Relaxed surfaces of Cu2AlYb (P63/mmc)

Miller indices refer to the conventional cell with roughly a = 4.2 Å, c = 9.8 Å. A slab's termination, or an adsorbate's site, needn't be the most stable one. Unless it was free, the lattice is the bulk crystal's, which may come from another functional.

A (0001) slab (4 Al, 8 Cu and 4 Yb atoms), relaxed in r2SCAN with the first 6 atoms held:
16
Lattice="4.2066 0 0 -2.1033 3.643 0 0 0 32.0558" pbc="T T F"
Cu 2.103 1.214 14.12
Al 0 0 14.615
Cu 0 2.429 15.109
Yb 2.103 1.214 16.946
Cu 0 2.429 18.783
Al 0 0 19.278
Yb 2.103 1.214 7.756
Cu 0 2.429 9.444
Al 0 0 9.968
Cu 2.103 1.214 10.522
Yb 0 2.429 12.298
Cu 2.103 1.214 19.753
Yb 0 2.429 21.613
Cu 2.103 1.214 23.689
Al 0 0 23.896
Cu 0 2.429 24.294

A (10-12) slab (16 Al, 32 Cu and 16 Yb atoms), relaxed in r2SCAN:
64
Lattice="4.2066 0 0 0 23.6701 0 0 0 27.0712" pbc="T T F"
Cu 2.103 3.223 7.737
Cu 0 1.906 8.029
Yb 0 22.444 8.75
Cu 2.103 20.345 8.807
Cu 2.103 8.582 8.875
Yb 0 10.689 8.918
Al 2.103 1.386 9.212
Al 0 19.218 9.202
Al 0 7.457 9.28
Al 2.103 13.396 9.439
Yb 0 15.768 9.656
Yb 0 4.035 9.78
Cu 2.103 18.03 9.834
Cu 2.103 6.253 9.883
Cu 0 1.048 10.457
Cu 0 12.949 10.589
Cu 2.103 23.124 10.737
Cu 2.103 11.366 10.868
Cu 0 17.996 11.349
Cu 0 6.273 11.459
Yb 2.103 20.232 11.613
Yb 2.103 8.444 11.688
Al 2.103 16.854 12.026
Al 0 22.852 12.049
Al 2.103 5.14 12.121
Al 0 11.038 12.168
Yb 2.103 1.742 12.545
Yb 2.103 13.586 12.7
Cu 0 15.763 12.732
Cu 0 4.008 12.773
Cu 2.103 22.499 13.298
Cu 2.103 10.662 13.413
Cu 0 20.979 13.658
Cu 0 9.141 13.773
Cu 2.103 3.962 14.298
Cu 2.103 15.878 14.339
Yb 0 18.055 14.371
Yb 0 6.228 14.526
Al 2.103 20.602 14.904
Al 0 2.83 14.95
Al 2.103 8.788 15.022
Al 0 14.786 15.045
Yb 0 23.196 15.383
Yb 0 11.409 15.458
Cu 2.103 1.697 15.613
Cu 2.103 13.645 15.722
Cu 0 20.274 16.204
Cu 0 8.517 16.335
Cu 2.103 18.692 16.482
Cu 2.103 6.922 16.614
Cu 0 1.717 17.188
Cu 0 13.611 17.237
Yb 2.103 3.935 17.291
Yb 2.103 15.872 17.415
Al 0 18.245 17.632
Al 2.103 0.513 17.791
Al 0 6.584 17.859
Al 2.103 12.422 17.869
Yb 2.103 20.951 18.153
Cu 0 23.059 18.196
Yb 2.103 9.197 18.321
Cu 0 11.295 18.264
Cu 2.103 6.064 19.043
Cu 0 4.747 19.334

A (10-13) slab (20 Al, 40 Cu and 20 Yb atoms), relaxed in r2SCAN:
80
Lattice="4.2066 0 0 0 28.7351 0 0 0 27.064" pbc="T T F"
Al 0 3.294 7.917
Cu 2.103 24.283 8.535
Yb 2.103 5.515 8.599
Cu 2.103 2.372 8.668
Cu 0 0.971 8.839
Cu 0 16.704 8.847
Yb 0 19.677 8.77
Al 0 23.113 8.76
Cu 2.103 15.377 8.892
Yb 0 26.396 8.942
Al 2.103 9.049 9.04
Yb 2.103 12.285 8.95
Cu 0 10.293 9.055
Cu 2.103 21.845 9.189
Cu 0 7.735 9.299
Al 2.103 0.189 9.814
Al 0 14.575 9.982
Cu 2.103 7.28 10.761
Cu 0 21.646 10.75
Yb 0 2.666 10.99
Cu 0 12.285 11.017
Yb 2.103 17.101 10.992
Cu 2.103 26.777 11.042
Cu 0 28.322 11.002
Al 0 5.996 11.076
Cu 2.103 14.013 11.155
Al 2.103 20.43 11.21
Yb 2.103 23.758 11.314
Cu 2.103 4.834 11.601
Yb 0 9.285 11.618
Cu 0 19.224 11.658
Al 0 26.2 12.246
Al 2.103 11.843 12.344
Cu 0 4.535 13.11
Cu 2.103 18.918 13.166
Yb 0 14.234 13.265
Yb 2.103 28.646 13.263
Cu 2.103 25.596 13.405
Al 2.103 3.283 13.532
Al 0 17.65 13.532
Cu 0 24.036 13.505
Cu 0 11.265 13.559
Cu 2.103 9.705 13.659
Yb 2.103 6.655 13.801
Yb 0 21.067 13.799
Cu 2.103 16.383 13.898
Cu 0 2.031 13.954
Al 2.103 23.458 14.72
Al 0 9.101 14.818
Cu 0 16.077 15.406
Yb 0 26.016 15.446
Cu 2.103 1.731 15.463
Yb 2.103 11.543 15.75
Al 2.103 14.87 15.854
Cu 2.103 21.288 15.909
Al 0 0.569 15.988
Cu 2.103 8.524 16.022
Cu 0 23.015 16.047
Yb 0 3.899 16.074
Cu 0 6.979 16.062
Yb 2.103 18.2 16.071
Cu 0 13.655 16.314
Cu 2.103 28.021 16.303
Al 0 20.726 17.082
Al 2.103 6.376 17.25
Cu 0 27.566 17.765
Cu 2.103 13.456 17.875
Cu 0 25.007 18.009
Al 2.103 26.252 18.024
Yb 0 8.905 18.122
Yb 2.103 23.016 18.114
Cu 0 5.594 18.225
Cu 0 18.597 18.217
Cu 2.103 19.923 18.172
Al 0 12.187 18.304
Yb 0 15.623 18.294
Cu 2.103 4.194 18.396
Yb 2.103 1.051 18.465
Cu 2.103 11.018 18.529
Al 0 3.272 19.147
